Relaxed surfaces of NiCoIr2 (I-4m2)

Miller indices refer to the conventional cell with roughly a = 3.7 Å, c = 7.4 Å. A slab's termination, or an adsorbate's site, needn't be the most stable one. Unless it was free, the lattice is the bulk crystal's, which may come from another functional.

A (112) slab (10 Co, 20 Ir and 10 Ni atoms), relaxed in r2SCAN:
40
Lattice="6.8873 0 0 0.8857 6.8392 0 0 0 22.8352" pbc="T T F"
Co 2.491 3.075 7.14
Co 6.378 6.495 7.14
Ir 2.961 0.506 7.234
Ir 0.531 1.423 7.202
Ni 4.936 2.218 7.203
Ir 6.848 3.926 7.234
Ir 4.417 4.842 7.202
Ni 1.936 5.638 7.203
Ir 4.498 0.779 9.287
Ni 2.014 1.631 9.304
Co 6.443 2.474 9.292
Ir 3.962 3.312 9.291
Ir 1.498 4.198 9.287
Ni 5.9 5.051 9.304
Co 3.442 5.894 9.292
Ir 0.961 6.731 9.291
Ir 1.571 0.148 11.421
Ni 5.99 1.002 11.414
Co 3.519 1.862 11.415
Ir 1.044 2.704 11.413
Ir 5.458 3.568 11.421
Ni 2.989 4.422 11.414
Co 7.405 5.281 11.415
Ir 4.931 6.124 11.413
Ni 3.089 0.407 13.53
Co 0.604 1.272 13.521
Ir 5.017 2.11 13.545
Ni 6.976 3.826 13.53
Co 4.49 4.691 13.521
Ir 2.016 5.529 13.545
Ir 2.557 2.981 13.558
Ir 6.444 6.401 13.558
Ir 2.096 1.488 15.604
Ir 6.58 2.376 15.63
Ni 4.056 3.223 15.639
Ir 5.983 4.907 15.604
Ir 3.579 5.795 15.63
Ni 1.055 6.643 15.639
Co 4.602 0.695 15.702
Co 1.601 4.115 15.702

A (213) slab (8 Co, 16 Ir and 8 Ni atoms, net moment 0.8 μB), relaxed in r2SCAN with the first 12 atoms held:
32
Lattice="4.5451 0 0 1.4685 8.0543 0 0 0 24.9271" pbc="T T F"
Ir 0.804 0.686 10.584
Ni 3.072 1.933 10.925
Co 0.795 3.18 11.265
Ir 3.072 4.421 11.615
Ir 5.346 5.679 11.952
Ni 3.069 6.925 12.293
Co 3.869 0.118 12.634
Ir 1.602 1.36 12.984
Ir 3.876 2.617 13.321
Ni 1.599 3.864 13.662
Co 3.867 5.111 14.002
Ir 1.6 6.352 14.352
Co 3.763 4.394 7.286
Ir 1.463 5.65 7.643
Ir 3.731 6.825 7.897
Ni 4.546 0.038 8.231
Co 2.269 1.23 8.492
Ir 4.491 2.483 8.903
Ir 2.227 3.692 9.103
Ni 4.545 4.973 9.598
Co 2.291 6.225 9.934
Ir 4.553 7.498 10.271
Ir 3.868 7.587 14.684
Ni 4.675 0.793 14.983
Co 2.395 2.044 15.329
Ir 4.703 3.336 15.776
Ir 2.447 4.538 16.046
Ni 4.673 5.795 16.365
Co 2.395 6.982 16.759
Ir 3.235 0.237 17.01
Ir 0.97 1.398 17.301
Ni 3.204 2.642 17.626

A (101) slab (4 Co, 8 Ir and 4 Ni atoms, net moment 0.2 μB), relaxed in r2SCAN with the first 6 atoms held:
16
Lattice="3.6591 0 0 -1.8295 4.1606 0 0 0 26.6604" pbc="T T F"
Ir 1.83 2.411 11.264
Ir 0 0.735 12.097
Ni 0 3.213 12.919
Co 1.83 1.53 13.741
Ir 1.83 4.018 14.554
Ir 0 2.342 15.388
Co 0 2.411 7.272
Ir 1.83 0.806 8.059
Ir 1.83 3.286 8.715
Ni 0 1.577 9.645
Co 0 4.061 10.461
Ni 1.83 0.684 16.174
Co 1.83 3.143 17.027
Ir 0 1.458 17.9
Ir 0 3.943 18.584
Ni 1.83 2.296 19.35

A (111) slab (18 Co, 36 Ir and 18 Ni atoms), relaxed in r2SCAN with the first 32 atoms held:
72
Lattice="8.331 0 0 -3.2291 9.8371 0 0 0 24.7182" pbc="T T F"
Ir -0.064 1.334 10.223
Co -0.867 3.799 10.217
Ir -1.679 6.253 10.223
Co -2.482 8.717 10.217
Ir 2.415 0.791 10.828
Ni 1.617 3.247 10.831
Ir 0.8 5.709 10.828
Ni 0.002 8.166 10.831
Co 4.913 0.241 11.44
Ir 4.101 2.696 11.445
Co 3.298 5.16 11.44
Ir 2.486 7.614 11.445
Ir 6.58 2.152 12.05
Ni 5.782 4.608 12.054
Ir 4.966 7.071 12.05
Ni 4.168 9.527 12.054
Co 0.747 1.602 12.662
Ir -0.064 4.057 12.668
Co -0.867 6.521 12.662
Ir -1.679 8.975 12.668
Ni 3.231 1.051 13.276
Ir 2.415 3.513 13.273
Ni 1.617 5.969 13.276
Ir 0.8 8.432 13.273
Ir 5.716 0.499 13.89
Co 4.913 2.963 13.885
Ir 4.101 5.418 13.89
Co 3.298 7.882 13.885
Ni 7.397 2.412 14.499
Ir 6.58 4.874 14.496
Ni 5.782 7.33 14.499
Ir 4.966 9.793 14.496
Ni 4.254 4.07 7.248
Ni 2.64 8.988 7.248
Ir 5.071 1.624 7.306
Ir 3.456 6.542 7.306
Co 7.456 1.025 7.773
Ir 6.694 3.503 7.841
Co 5.842 5.943 7.773
Ir 5.079 8.421 7.841
Ni 1.564 0.511 8.406
Ir 0.774 3.007 8.437
Ni -0.051 5.43 8.406
Ir -0.841 7.926 8.437
Co 3.227 2.396 8.891
Ir 2.462 4.866 8.921
Co 1.612 7.315 8.891
Ir 0.847 9.784 8.921
Ir 4.931 4.344 9.624
Ir 3.317 9.262 9.624
Ni 5.772 1.875 9.652
Ni 4.157 6.794 9.652
Ir 1.57 1.851 15.101
Co 0.774 4.324 15.063
Ir -0.045 6.77 15.101
Co -0.84 9.243 15.063
Ir 4.081 1.339 15.801
Ni 3.282 3.774 15.78
Ir 2.466 6.257 15.801
Ni 1.668 8.692 15.78
Ir 5.747 3.174 16.293
Ir 4.133 8.093 16.293
Co 6.576 0.719 16.365
Co 4.961 5.638 16.365
Ni 0.656 0.218 16.924
Ir -0.126 2.677 16.877
Ni -0.959 5.136 16.924
Ir -1.741 7.595 16.877
Ir 1.469 4.561 17.398
Ir -0.146 9.48 17.398
Co 2.311 2.094 17.513
Co 0.697 7.013 17.513
